Relaxed structures: R-3m GeSb2Te4(0001) on Pnma BaCu2Se2(101)

4 cells of GeSb2Te4(0001) on 1 of BaCu2Se2(101), with [1-210] along [010]; the film is strained by −2.0% and −2.7% in the plane and +2.5% along its normal. The learned potential PET-MAD placed the film on the substrate, for up to three pairs of terminations. DFT then relaxed up to 6 Å on each side of the interface, with the rest of the substrate held and the rest of the film rigid, and the same atoms of each slab alone.

The interface (16 Ba, 32 Cu, 8 Ge, 16 Sb, 32 Se and 32 Te atoms), relaxed in r2SCAN+rVV10:
136
Lattice="4.1754 0 0 0 14.3544 0 0 0 69.12" pbc="T T F"
Se 1.056 13.935 7.086
Se 3.129 6.117 7.399
Cu 3.143 0.477 7.789
Ba 1.041 3.623 7.949
Cu 3.129 8.216 8.514
Cu 1.04 6.743 8.612
Ba 3.129 11.834 8.955
Se 1.045 9.258 9.332
Cu 1.048 0.374 9.393
Se 3.131 1.86 9.806
Se 1.043 5.265 10.641
Cu 3.131 4.032 10.877
Se 1.043 13.001 11.134
Cu 1.044 10.412 11.531
Ba 3.129 7.47 11.592
Cu 3.131 12.97 12.397
Ba 1.044 1.601 12.452
Se 3.131 10.409 12.851
Cu 1.044 5.1 13.181
Se 3.131 3.861 13.408
Se 1.044 7.348 14.196
Se 3.131 14.252 14.505
Cu 3.131 8.717 14.695
Ba 1.044 11.634 14.979
Cu 3.131 2.238 15.312
Cu 1.044 0.56 15.803
Ba 3.131 5.519 16.137
Cu 1.044 8.435 16.42
Se 1.044 2.9 16.61
Se 3.131 9.804 16.919
Se 1.044 13.291 17.707
Cu 3.131 12.053 17.934
Se 1.044 6.743 18.264
Ba 3.131 1.198 18.663
Cu 1.044 4.182 18.718
Cu 3.131 6.669 19.521
Ba 1.044 9.654 19.576
Se 3.131 4.108 19.975
Cu 1.044 13.153 20.305
Se 3.131 11.915 20.532
Se 1.044 1.047 21.32
Se 3.131 7.951 21.628
Cu 3.131 2.416 21.819
Ba 1.044 5.332 22.102
Cu 3.131 10.291 22.436
Cu 1.044 8.613 22.926
Ba 3.131 13.572 23.26
Cu 1.044 2.134 23.544
Se 1.044 10.953 23.734
Se 3.131 3.503 24.043
Se 1.044 6.99 24.83
Cu 3.131 5.751 25.058
Se 1.044 0.442 25.387
Ba 3.131 9.251 25.786
Cu 1.044 12.235 25.842
Cu 3.131 0.368 26.644
Ba 1.044 3.352 26.7
Se 3.131 12.161 27.098
Cu 1.044 6.851 27.428
Se 3.131 5.613 27.655
Se 1.044 9.1 28.443
Se 3.131 1.65 28.752
Cu 3.131 10.469 28.942
Ba 1.044 13.385 29.226
Cu 3.141 3.99 29.565
Cu 1.039 2.332 29.982
Ba 3.184 7.241 30.493
Cu 1.06 10.112 30.703
Se 1.07 4.625 30.871
Se 3.118 11.559 31.16
Se 1.006 0.74 31.822
Cu 3.088 13.861 32.052
Se 1.136 8.587 32.671
Ba 3.113 2.849 32.924
Cu 1.155 5.758 33.072
Ba 0.95 11.566 33.722
Cu 3.237 8.149 33.965
Se 3.246 5.75 34.205
Se 2.99 13.959 34.489
Cu 0.877 0.215 35.455
Te 3.475 9.04 36.482
Te 3.669 2.007 36.916
Te 1.453 5.415 36.94
Te 1.405 12.55 37.167
Sb 1.425 7.903 38.363
Sb 1.521 0.756 38.746
Sb 3.592 4.387 38.764
Sb 3.555 11.333 38.839
Te 3.497 6.799 40.626
Te 3.572 13.826 40.668
Te 1.433 3.096 40.8
Te 1.419 10.274 40.89
Ge 3.527 1.917 42.469
Ge 1.44 5.506 42.469
Ge 3.527 9.094 42.469
Ge 1.44 12.683 42.469
Te 1.44 0.723 44.196
Te 3.528 4.311 44.196
Te 1.44 7.9 44.196
Te 3.528 11.489 44.196
Sb 1.438 3.116 46.251
Sb 3.526 6.705 46.251
Sb 1.438 10.293 46.251
Sb 3.526 13.882 46.251
Te 3.53 1.924 47.993
Te 1.443 5.513 47.993
Te 3.53 9.101 47.993
Te 1.443 12.69 47.993
Te 1.441 0.711 51.041
Te 3.529 4.3 51.041
Te 1.441 7.888 51.041
Te 3.529 11.477 51.041
Sb 1.44 3.111 52.786
Sb 3.528 6.7 52.786
Sb 1.44 10.288 52.786
Sb 3.528 13.877 52.786
Te 3.53 1.915 54.842
Te 1.442 5.503 54.842
Te 3.53 9.092 54.842
Te 1.442 12.68 54.842
Ge 1.44 0.721 56.57
Ge 3.527 4.31 56.57
Ge 1.44 7.898 56.57
Ge 3.527 11.487 56.57
Te 1.441 3.124 58.263
Te 3.529 6.713 58.263
Te 1.441 10.301 58.263
Te 3.529 13.89 58.263
Sb 3.53 1.933 60.32
Sb 1.442 5.521 60.32
Sb 3.53 9.11 60.32
Sb 1.442 12.699 60.32
Te 1.443 0.741 62.06
Te 3.531 4.33 62.06
Te 1.443 7.918 62.06
Te 3.531 11.507 62.06

The strained slab of R-3m GeSb2Te4(0001) alone (8 Ge, 16 Sb and 32 Te atoms), relaxed in r2SCAN+rVV10:
56
Lattice="4.1754 0 0 0 14.3544 0 0 0 38.4" pbc="T T F"
Te 3.541 1.933 6.657
Te 1.453 5.522 6.656
Te 3.541 9.111 6.656
Te 1.453 12.699 6.656
Sb 1.453 0.725 8.398
Sb 3.54 4.314 8.397
Sb 1.453 7.903 8.397
Sb 3.54 11.491 8.397
Te 1.452 3.139 10.443
Te 3.54 6.728 10.443
Te 1.453 10.316 10.442
Te 3.54 13.905 10.443
Ge 3.538 1.94 12.155
Ge 1.45 5.529 12.155
Ge 3.538 9.117 12.155
Ge 1.45 12.706 12.155
Te 1.451 0.746 13.882
Te 3.539 4.334 13.882
Te 1.451 7.923 13.882
Te 3.539 11.511 13.882
Sb 1.449 3.139 15.936
Sb 3.537 6.727 15.936
Sb 1.449 10.316 15.936
Sb 3.537 13.905 15.936
Te 3.541 1.947 17.678
Te 1.454 5.535 17.678
Te 3.541 9.124 17.678
Te 1.454 12.713 17.678
Te 1.452 0.734 20.727
Te 3.54 4.322 20.727
Te 1.452 7.911 20.727
Te 3.54 11.5 20.727
Sb 1.451 3.134 22.471
Sb 3.539 6.723 22.471
Sb 1.451 10.311 22.471
Sb 3.539 13.9 22.471
Te 3.54 1.938 24.527
Te 1.453 5.526 24.527
Te 3.54 9.115 24.527
Te 1.453 12.703 24.527
Ge 1.45 0.744 26.255
Ge 3.538 4.332 26.255
Ge 1.45 7.921 26.255
Ge 3.538 11.51 26.255
Te 1.452 3.147 27.949
Te 3.54 6.735 27.949
Te 1.452 10.324 27.949
Te 3.54 13.913 27.949
Sb 3.541 1.956 30.005
Sb 1.453 5.544 30.005
Sb 3.541 9.133 30.005
Sb 1.453 12.722 30.005
Te 1.454 0.764 31.745
Te 3.542 4.353 31.745
Te 1.454 7.941 31.745
Te 3.542 11.53 31.745

The interface (16 Ba, 32 Cu, 8 Ge, 16 Sb, 32 Se and 32 Te atoms), relaxed in r2SCAN+rVV10:
136
Lattice="4.1754 0 0 0 14.3544 0 0 0 69.12" pbc="T T F"
Se 1.04 11.681 6.926
Se 1.054 5.332 7.26
Cu 3.125 10.805 7.668
Ba 3.13 13.867 8.117
Cu 1.041 3.328 8.415
Cu 3.14 5.089 8.461
Ba 1.041 7.904 8.993
Se 3.129 2.401 9.261
Cu 1.042 11.436 9.487
Se 3.131 10.132 9.96
Se 1.045 13.659 10.666
Se 3.131 6.225 10.912
Cu 3.135 0.751 11.141
Ba 1.043 3.608 11.507
Cu 3.13 8.49 11.88
Cu 1.044 6.862 12.285
Ba 3.131 11.82 12.618
Cu 1.044 0.382 12.902
Se 1.044 9.201 13.092
Se 3.131 1.751 13.401
Se 1.044 5.238 14.189
Cu 3.131 4 14.416
Se 1.044 13.045 14.746
Ba 3.131 7.499 15.145
Cu 1.044 10.483 15.2
Cu 3.131 12.97 16.003
Ba 1.044 1.601 16.058
Se 3.131 10.409 16.457
Cu 1.044 5.1 16.787
Se 3.131 3.861 17.014
Se 1.044 7.348 17.802
Se 3.131 14.252 18.11
Cu 3.131 8.717 18.301
Ba 1.044 11.634 18.584
Cu 3.131 2.238 18.918
Cu 1.044 0.56 19.408
Ba 3.131 5.519 19.742
Cu 1.044 8.435 20.026
Se 1.044 2.9 20.216
Se 3.131 9.804 20.524
Se 1.044 13.291 21.312
Cu 3.131 12.053 21.54
Se 1.044 6.743 21.869
Ba 3.131 1.198 22.268
Cu 1.044 4.182 22.324
Cu 3.131 6.669 23.126
Ba 1.044 9.654 23.181
Se 3.131 4.108 23.58
Cu 1.044 13.153 23.91
Se 3.131 11.915 24.137
Se 1.044 1.047 24.925
Se 3.131 7.951 25.234
Cu 3.131 2.416 25.424
Ba 1.044 5.332 25.708
Cu 3.131 10.291 26.042
Cu 1.044 8.613 26.532
Ba 3.131 13.572 26.866
Cu 1.044 2.134 27.149
Se 1.044 10.953 27.34
Se 3.131 3.503 27.648
Se 1.044 6.99 28.436
Cu 3.131 5.751 28.663
Se 1.044 0.442 28.993
Ba 3.131 9.251 29.392
Cu 1.044 12.235 29.447
Cu 3.131 0.418 30.308
Ba 1.042 3.386 30.29
Se 3.131 12.168 30.65
Cu 1.042 6.852 31.026
Se 3.129 5.617 31.239
Se 1.041 9.007 32.123
Cu 3.127 10.383 32.359
Se 3.128 1.558 32.51
Ba 1.043 13.32 32.831
Cu 3.125 4.07 33.229
Cu 1.039 2.573 33.36
Ba 3.127 7.27 34.006
Se 1.037 4.679 34.424
Cu 1.044 10.267 34.478
Se 3.132 11.411 34.491
Te 1.012 9.201 36.916
Te 1.004 2.059 37.092
Te 3.097 5.667 37.227
Te 3.087 12.985 37.262
Sb 3.092 10.475 38.777
Sb 3.091 3.238 38.862
Sb 1.007 6.869 38.937
Sb 1.002 14.136 38.995
Te 1.008 11.592 40.843
Te 1.005 4.484 40.887
Te 3.089 0.908 41.018
Te 3.095 8.06 40.998
Ge 1.003 2.076 42.653
Ge 3.091 5.665 42.653
Ge 1.003 9.253 42.653
Ge 3.091 12.842 42.653
Te 3.092 3.271 44.38
Te 1.004 6.859 44.38
Te 3.092 10.448 44.38
Te 1.004 14.036 44.38
Sb 3.09 0.877 46.435
Sb 1.002 4.466 46.435
Sb 3.09 8.055 46.435
Sb 1.002 11.643 46.435
Te 1.006 2.069 48.177
Te 3.094 5.658 48.177
Te 1.006 9.246 48.177
Te 3.094 12.835 48.177
Te 3.093 3.282 51.225
Te 1.005 6.871 51.225
Te 3.093 10.459 51.225
Te 1.005 14.048 51.225
Sb 3.092 0.882 52.97
Sb 1.004 4.471 52.97
Sb 3.092 8.059 52.97
Sb 1.004 11.648 52.97
Te 1.006 2.079 55.026
Te 3.093 5.667 55.026
Te 1.006 9.256 55.026
Te 3.093 12.844 55.026
Ge 3.091 3.272 56.754
Ge 1.003 6.861 56.754
Ge 3.091 10.45 56.754
Ge 1.003 14.038 56.754
Te 3.092 0.869 58.447
Te 1.005 4.458 58.447
Te 3.092 8.046 58.447
Te 1.005 11.635 58.447
Sb 1.006 2.06 60.504
Sb 3.093 5.649 60.504
Sb 1.006 9.238 60.504
Sb 3.093 12.826 60.504
Te 3.095 3.252 62.244
Te 1.007 6.841 62.244
Te 3.095 10.429 62.244
Te 1.007 14.018 62.244

The interface (16 Ba, 32 Cu, 8 Ge, 16 Sb, 32 Se and 32 Te atoms), relaxed in r2SCAN+rVV10:
136
Lattice="4.1754 0 0 0 14.3544 0 0 0 71.68" pbc="T T F"
Se 1.048 4.596 7.649
Cu 3.134 5.086 8.511
Ba 1.041 7.758 8.623
Se 3.13 10.173 9.255
Cu 1.043 11.342 9.482
Se 1.047 13.693 10.118
Se 3.133 6.285 10.663
Cu 3.135 0.284 10.838
Ba 1.044 3.599 10.847
Cu 3.128 8.693 11.279
Cu 1.044 6.883 11.885
Ba 3.13 11.788 12.179
Cu 1.043 0.345 12.422
Se 1.043 9.238 12.603
Se 3.132 1.825 12.755
Se 1.044 5.238 13.688
Cu 3.131 4 13.916
Se 1.044 13.045 14.245
Ba 3.131 7.499 14.644
Cu 1.044 10.483 14.7
Cu 3.131 12.97 15.502
Ba 1.044 1.601 15.557
Se 3.131 10.409 15.956
Cu 1.044 5.1 16.286
Se 3.131 3.861 16.513
Se 1.044 7.348 17.301
Se 3.131 14.252 17.61
Cu 3.131 8.717 17.8
Ba 1.044 11.634 18.084
Cu 3.131 2.238 18.418
Cu 1.044 0.56 18.908
Ba 3.131 5.519 19.242
Cu 1.044 8.435 19.525
Se 1.044 2.9 19.715
Se 3.131 9.804 20.024
Se 1.044 13.291 20.812
Cu 3.131 12.053 21.039
Se 1.044 6.743 21.369
Ba 3.131 1.198 21.768
Cu 1.044 4.182 21.823
Cu 3.131 6.669 22.626
Ba 1.044 9.654 22.681
Se 3.131 4.108 23.08
Cu 1.044 13.153 23.41
Se 3.131 11.915 23.637
Se 1.044 1.047 24.425
Se 3.131 7.951 24.733
Cu 3.131 2.416 24.924
Ba 1.044 5.332 25.207
Cu 3.131 10.291 25.541
Cu 1.044 8.613 26.031
Ba 3.131 13.572 26.365
Cu 1.044 2.134 26.649
Se 1.044 10.953 26.839
Se 3.131 3.503 27.148
Se 1.044 6.99 27.936
Cu 3.131 5.751 28.163
Se 1.044 0.442 28.493
Ba 3.131 9.251 28.891
Cu 1.044 12.235 28.947
Cu 3.131 0.368 29.749
Ba 1.044 3.352 29.805
Se 3.131 12.161 30.204
Cu 1.044 6.851 30.533
Se 3.131 5.613 30.761
Se 1.044 9.065 31.641
Se 3.13 1.617 31.841
Cu 3.136 10.567 32.067
Ba 1.044 13.436 32.309
Cu 3.133 3.951 32.626
Cu 1.039 2.176 33.231
Ba 3.132 7.298 33.465
Cu 1.051 10.58 33.612
Se 1.045 4.556 33.794
Se 3.137 11.472 34.382
Cu 3.131 13.839 35.033
Se 1.043 0.658 35.194
Cu 1.045 5.798 35.856
Ba 3.131 3.068 35.985
Se 3.132 6.464 36.542
Te 1.015 4.692 38.892
Te 3.095 8.477 38.945
Te 1.008 11.975 38.923
Te 3.097 1.119 38.99
Sb 3.097 3.551 40.685
Sb 1.008 7.249 40.697
Sb 3.094 10.778 40.675
Sb 1.008 14.294 40.757
Te 3.096 5.995 42.727
Te 1.009 9.581 42.715
Te 1.012 2.403 42.769
Te 3.097 13.198 42.786
Ge 3.095 1.214 44.461
Ge 1.008 4.803 44.461
Ge 3.095 8.392 44.461
Ge 1.008 11.98 44.461
Te 1.008 0.02 46.188
Te 3.096 3.609 46.188
Te 1.008 7.197 46.188
Te 3.096 10.786 46.188
Sb 1.006 2.413 48.243
Sb 3.094 6.002 48.243
Sb 1.006 9.59 48.243
Sb 3.094 13.179 48.243
Te 3.099 1.221 49.985
Te 1.011 4.81 49.985
Te 3.099 8.399 49.985
Te 1.011 11.987 49.985
Te 1.009 0.008 53.033
Te 3.097 3.597 53.033
Te 1.009 7.186 53.033
Te 3.097 10.774 53.033
Sb 1.008 2.408 54.778
Sb 3.096 5.997 54.778
Sb 1.008 9.585 54.778
Sb 3.096 13.174 54.778
Te 3.098 1.212 56.834
Te 1.01 4.801 56.834
Te 3.098 8.389 56.834
Te 1.01 11.978 56.834
Ge 1.008 0.018 58.562
Ge 3.095 3.607 58.562
Ge 1.008 7.195 58.562
Ge 3.095 10.784 58.562
Te 1.009 2.421 60.255
Te 3.097 6.01 60.255
Te 1.009 9.598 60.255
Te 3.097 13.187 60.255
Sb 3.098 1.23 62.312
Sb 1.01 4.819 62.312
Sb 3.098 8.407 62.312
Sb 1.01 11.996 62.312
Te 1.011 0.038 64.052
Te 3.099 3.627 64.052
Te 1.011 7.216 64.052
Te 3.099 10.804 64.052
